Relaxed surfaces of CaSrCoN2 (C2/m)

Miller indices refer to the conventional cell with roughly a = 11.0 Å, b = 5.2 Å, c = 6.9 Å, beta = 123.6°. A slab's termination, or an adsorbate's site, needn't be the most stable one. Unless it was free, the lattice is the bulk crystal's, which may come from another functional.

A (20-1) slab (16 Ca, 16 Co, 32 N and 16 Sr atoms, net moment 3.7 μB), relaxed in r2SCAN:
80
Lattice="10.3305 0 0 0 12.0786 0 0 0 24.4871" pbc="T T F"
Sr 2.57 5.201 7.515
Sr 0.012 11.24 7.515
Sr 7.751 5.263 7.695
Sr 5.162 11.302 7.695
Co 2.564 1.163 8.03
Co 7.776 1.169 8.028
Co 0.019 7.202 8.03
Co 5.137 7.209 8.028
N 0.03 5.408 8.182
N 5.133 5.417 8.173
N 2.552 11.448 8.182
N 7.78 11.456 8.173
N 2.579 2.902 8.31
N 7.741 2.904 8.323
N 0.004 8.942 8.31
N 5.172 8.944 8.323
Ca 0.008 3 8.54
Ca 5.158 3.008 8.509
Ca 2.575 9.04 8.54
Ca 7.755 9.048 8.509
Ca 5.173 5.672 10.479
Ca 10.32 5.68 10.484
Ca 2.594 11.72 10.484
Ca 7.74 11.712 10.479
N 5.157 3.254 10.917
Sr 2.578 3.382 10.871
Sr 7.752 3.354 10.884
N 7.743 5.904 10.921
N 7.756 9.293 10.917
Sr 0.004 9.421 10.871
Sr 5.161 9.394 10.884
N 5.171 11.943 10.921
N 0.006 3.282 10.963
N 2.577 9.321 10.963
N 2.599 5.912 11.093
N 10.314 11.951 11.093
Co 0.008 1.601 11.596
Co 5.156 1.56 11.551
Co 2.575 7.641 11.596
Co 7.757 7.599 11.551
Co 2.592 5.734 12.936
Co 7.74 5.693 12.891
Co 5.173 11.732 12.891
Co 10.321 11.773 12.936
N 5.149 1.383 13.394
N 7.764 7.422 13.394
N 7.742 4.012 13.524
N 5.171 10.051 13.524
N 0.005 1.39 13.566
Sr 5.17 3.912 13.617
Sr 10.327 3.94 13.603
N 2.591 4.04 13.57
N 2.577 7.429 13.566
Sr 2.587 9.979 13.603
Sr 7.743 9.951 13.617
N 10.322 10.079 13.57
Ca 2.575 1.622 14.008
Ca 7.759 1.614 14.003
Ca 0.008 7.661 14.008
Ca 5.154 7.653 14.003
Ca 7.74 4.294 15.947
Ca 5.173 10.333 15.947
Ca 2.59 4.286 15.978
Ca 10.324 10.325 15.978
N 0.007 4.39 16.164
N 5.169 4.392 16.177
N 2.576 10.429 16.164
N 7.744 10.431 16.177
N 2.615 1.877 16.314
N 7.718 1.886 16.305
N 5.195 7.925 16.305
N 10.299 7.916 16.314
Co 2.611 0.086 16.459
Co 7.729 0.092 16.457
Co 5.184 6.132 16.457
Co 10.303 6.125 16.459
Sr 10.327 2.032 16.792
Sr 2.586 8.071 16.792
Sr 5.178 2.093 16.972
Sr 7.735 8.133 16.972

A (11-1) slab (24 Ca, 24 Co, 48 N and 24 Sr atoms), relaxed in r2SCAN:
120
Lattice="9.2889 0 0 1.2757 17.2083 0 0 0 27.1979" pbc="T T F"
Sr 5.873 2.788 7.719
Sr 6.51 11.392 7.719
Sr 1.02 6.929 8.075
Sr 1.657 15.533 8.075
Ca 9.218 2.006 8.588
Ca 9.856 10.61 8.588
Ca 4.753 6.359 8.669
Ca 5.391 14.963 8.669
N 3.989 1.777 8.932
N 4.626 10.381 8.932
N 2.632 5.34 9.135
N 3.269 13.944 9.135
N 6.873 1.066 9.187
N 7.511 9.67 9.187
Co 2.796 0.582 9.492
N 6.042 4.58 9.534
Co 3.434 9.186 9.492
N 6.68 13.185 9.534
N 1.027 0.217 9.636
Co 5.167 0.578 9.62
Co 7.835 4.945 9.642
N 1.665 8.821 9.636
Co 5.805 9.182 9.619
Co 8.473 13.549 9.642
Co 1.053 4.619 9.747
Co 1.691 13.223 9.747
N 9.157 6.118 10.142
N 9.795 14.722 10.142
Ca 3.815 3.746 10.316
Ca 4.453 12.35 10.316
N 9.096 3.439 10.363
N 4.75 7.935 10.423
N 9.734 12.043 10.363
N 5.388 16.539 10.423
Ca 8.688 8.252 10.632
Ca 9.326 16.857 10.632
Sr 6.95 2.611 11.288
Sr 2.52 6.843 11.297
Sr 7.588 11.215 11.288
Sr 3.158 15.447 11.297
Sr 1.084 1.826 11.85
Sr 6.026 6.141 11.832
Sr 6.664 14.745 11.832
Sr 1.721 10.431 11.85
Ca 9.139 5.068 12.578
Ca 9.776 13.672 12.578
Ca 4.158 0.655 12.682
N 3.966 4.966 12.664
Ca 4.796 9.26 12.682
N 4.604 13.57 12.664
N 8.261 0.763 12.821
N 8.898 9.368 12.821
N 6.951 4.204 13.281
N 2.616 8.437 13.337
N 7.589 12.808 13.281
N 3.253 17.041 13.337
Co 2.818 3.848 13.484
Co 3.456 12.452 13.484
Co 5.201 3.701 13.574
Co 7.775 8.2 13.624
Co 5.839 12.305 13.574
Co 8.413 16.804 13.624
Co 0.869 8.053 13.714
Co 1.507 16.657 13.713
N 1.072 3.463 13.861
N 6.026 7.696 13.917
N 1.71 12.068 13.861
N 6.664 16.301 13.917
N 4.078 2.533 14.376
N 4.716 11.137 14.376
Ca 8.18 2.641 14.516
N 9.011 6.934 14.533
Ca 8.818 11.245 14.516
N 9.649 15.538 14.533
Ca 3.838 6.832 14.62
Ca 4.476 15.436 14.62
Sr 1.966 1.47 15.348
Sr 2.604 10.074 15.348
Sr 6.951 5.76 15.366
Sr 7.588 14.364 15.366
Sr 5.388 0.686 15.91
Sr 1.168 5.057 15.901
Sr 6.026 9.29 15.91
Sr 1.806 13.662 15.901
Ca 4.288 3.648 16.565
Ca 4.926 12.252 16.565
N 8.227 3.965 16.775
N 3.88 8.461 16.834
N 8.865 12.57 16.775
N 4.518 17.066 16.835
Ca 9.162 8.155 16.882
Ca 9.799 16.759 16.882
N 3.819 5.783 17.056
N 4.457 14.387 17.056
Co 2.634 7.281 17.451
Co 3.272 15.885 17.451
Co 7.171 2.718 17.578
N 2.023 3.08 17.562
Co 5.141 6.956 17.556
Co 7.809 11.322 17.578
N 2.661 11.684 17.562
Co 5.779 15.56 17.556
Co 0.254 2.714 17.705
N 6.934 7.32 17.664
Co 0.891 11.318 17.705
N 7.572 15.924 17.664
N 5.465 2.23 18.011
N 6.103 10.835 18.011
N 1.056 6.561 18.063
N 1.694 15.165 18.062
N 8.35 1.52 18.266
N 8.988 10.124 18.266
Ca 8.224 5.542 18.529
Ca 8.862 14.146 18.529
Ca 3.121 1.291 18.61
Ca 3.758 9.895 18.61
Sr 2.668 4.972 19.123
Sr 3.306 13.576 19.123
Sr 6.466 0.509 19.479
Sr 7.104 9.113 19.479

A (010) slab (8 Ca, 8 Co, 16 N and 8 Sr atoms), relaxed in r2SCAN:
40
Lattice="6.9107 0 0 -0.8574 9.2492 0 0 0 23.1496" pbc="T T F"
Sr 0.355 1.704 7.613
Sr 5.634 7.576 7.582
N 4.928 0.267 7.835
Co 3.36 1.169 7.776
N 2.709 2.875 7.772
Ca 1.518 5.008 7.837
N 3.386 6.39 7.798
Ca 4.567 4.283 7.858
Co 2.666 8.065 7.859
N 1.184 9.097 7.851
Ca 5.324 0.356 10.247
N 0.328 1.724 10.182
Co -0.463 5.81 10.241
N 5.729 7.493 10.181
Sr 2.67 2.88 10.338
Co 6.51 3.41 10.262
N 4.989 4.388 10.309
N 1.051 4.817 10.298
Ca 0.722 8.842 10.266
Sr 3.367 6.337 10.355
Sr 0.34 1.712 12.795
Sr 5.697 7.505 12.811
N 1.105 9.013 12.841
N 4.935 0.193 12.852
Co 3.421 1.185 12.909
Ca 4.606 4.218 12.884
Ca 1.44 4.981 12.903
Co 2.626 8.035 12.887
N 2.702 2.868 12.969
N 3.355 6.349 12.967
Ca 5.402 0.383 15.313
Co 6.55 3.44 15.29
N 5.068 4.473 15.298
N 1.044 4.891 15.315
Ca 0.683 8.908 15.291
N 0.36 1.766 15.351
Co -0.525 5.794 15.374
N 5.736 7.5 15.378
Sr 3.382 6.328 15.536
Sr 2.608 2.952 15.568

A (31-2) slab (32 Ca, 32 Co, 64 N and 32 Sr atoms), relaxed in r2SCAN:
160
Lattice="12.4289 0 0 -4.7959 19.8391 0 0 0 27.0293" pbc="T T F"
Sr 6.717 3.33 7.792
Sr 2.391 8.285 7.791
Sr -1.895 13.25 7.792
Sr 6.207 18.204 7.791
N 10.427 0.577 8.762
N 6.132 5.537 8.77
N 1.815 10.497 8.763
N -2.481 15.457 8.77
N 8.799 3.596 9.101
N 4.486 8.548 9.099
N 0.187 13.516 9.101
N -4.126 18.467 9.099
Ca 0.29 0.992 9.17
Ca 8.426 5.961 9.168
Ca 4.107 10.911 9.17
Ca -0.186 15.881 9.168
Co 9.314 1.885 9.294
Co 5.006 6.838 9.29
Co 0.702 11.804 9.294
Co -3.606 16.758 9.291
Ca 6.336 0.375 9.778
Ca 2.026 5.345 9.775
Ca -2.276 10.295 9.778
Ca 5.843 15.264 9.775
N 5.505 2.781 9.886
N 1.189 7.752 9.899
N 9.321 12.7 9.886
N 5.005 17.672 9.899
Co 5.122 4.575 9.972
Co 0.815 9.543 9.98
Co -3.49 14.494 9.972
Co 4.632 19.463 9.98
Sr 10.952 4.246 10.334
Sr 6.645 9.199 10.333
Sr 2.339 14.166 10.334
Sr -1.967 19.119 10.333
N 8.416 0.871 10.822
N 4.108 5.817 10.816
N -0.196 10.79 10.822
N 7.925 15.736 10.817
N 1.841 1.463 10.959
N 9.967 6.426 10.967
N 5.657 11.383 10.959
N 1.355 16.346 10.967
Sr 7.533 3.266 11.389
Sr 3.227 8.22 11.388
Sr -1.079 13.186 11.389
Sr 7.044 18.14 11.388
N 0.715 4.703 11.603
N 8.838 9.661 11.603
N 4.531 14.622 11.604
N 0.225 19.58 11.603
Ca 4.213 2.083 11.658
Co 1.049 2.894 11.71
Ca -0.097 7.047 11.669
Co 9.172 7.852 11.72
Ca 8.03 12.003 11.658
Co 4.866 12.813 11.71
Ca 3.719 16.967 11.669
Co 0.559 17.771 11.72
Ca 10.388 1.514 12.403
Ca 6.079 6.469 12.401
Ca 1.776 11.433 12.403
Ca -2.533 16.388 12.401
Co 1.154 0.672 12.625
N 9.702 3.819 12.644
Co 9.275 5.632 12.627
N 5.395 8.784 12.637
Co 4.97 10.592 12.625
N 1.09 13.739 12.644
Co 0.662 15.551 12.627
N -3.218 18.704 12.637
Sr 7.131 0.239 13.118
Sr 2.823 5.198 13.118
Sr -1.481 10.159 13.118
Sr 6.64 15.118 13.118
N 0.347 2.07 13.415
N 8.471 7.03 13.42
N 4.163 11.99 13.415
N -0.141 16.949 13.42
N 6.224 2.54 13.609
N 1.92 7.499 13.615
N -2.388 12.46 13.61
N 5.737 17.419 13.615
Sr -0.557 4.372 13.911
Sr 7.564 9.331 13.911
Sr 3.26 14.291 13.911
Sr -1.048 19.25 13.911
N 9.301 0.785 14.392
Co 5.421 3.938 14.402
N 4.994 5.751 14.385
Co 1.113 8.898 14.404
N 0.688 10.705 14.392
Co -3.192 13.858 14.402
N -3.619 15.67 14.386
Co 4.929 18.817 14.404
Ca 8.616 3.101 14.628
Ca 4.307 8.056 14.626
Ca 0.004 13.021 14.629
Ca -4.305 17.976 14.626
Co 5.524 1.718 15.309
Co 1.217 6.676 15.319
Co 9.34 11.638 15.309
Co 5.034 16.596 15.319
Ca 2.364 2.523 15.36
N 1.552 4.867 15.426
Ca 10.482 7.487 15.371
N 9.675 9.829 15.426
Ca 6.181 12.442 15.36
N 5.368 14.787 15.426
Ca 1.87 17.407 15.371
N 1.062 19.748 15.426
Sr 11.468 1.35 15.641
Sr 7.162 6.304 15.641
Sr 2.856 11.27 15.641
Sr -1.45 16.223 15.641
N 4.728 3.144 16.062
N 0.426 8.107 16.07
N 8.545 13.063 16.062
N 4.242 18.026 16.07
N 10.587 3.753 16.213
N 6.279 8.699 16.207
N 1.975 13.673 16.213
N -2.333 18.619 16.207
Sr 8.05 0.371 16.696
Sr 3.744 5.324 16.695
Sr -0.562 10.29 16.696
Sr 7.56 15.243 16.695
Co 1.451 0.027 17.05
Co 5.268 9.946 17.05
N 1.078 1.818 17.13
Co 9.573 4.995 17.057
N 9.191 6.789 17.143
N 4.894 11.737 17.13
Co 0.961 14.915 17.057
N 0.578 16.709 17.143
Ca 0.241 4.225 17.255
Ca 8.359 9.195 17.252
Ca 4.057 14.145 17.255
Ca -0.253 19.114 17.252
Co 9.689 2.732 17.739
Co 5.381 7.685 17.735
Co 1.077 12.651 17.739
Co -3.231 17.605 17.735
N 10.21 1.022 17.931
Ca 6.269 3.609 17.861
N 5.897 5.974 17.928
Ca 1.976 8.578 17.859
N 1.597 10.942 17.931
Ca -2.343 13.528 17.862
N -2.716 15.893 17.928
Ca 5.793 18.498 17.859
N 8.564 4.033 18.259
N 4.268 8.993 18.267
N -0.049 13.953 18.26
N -4.344 18.913 18.267
Sr -0.124 1.286 19.238
Sr 7.978 6.24 19.237
Sr 3.693 11.205 19.238
Sr -0.634 16.159 19.237
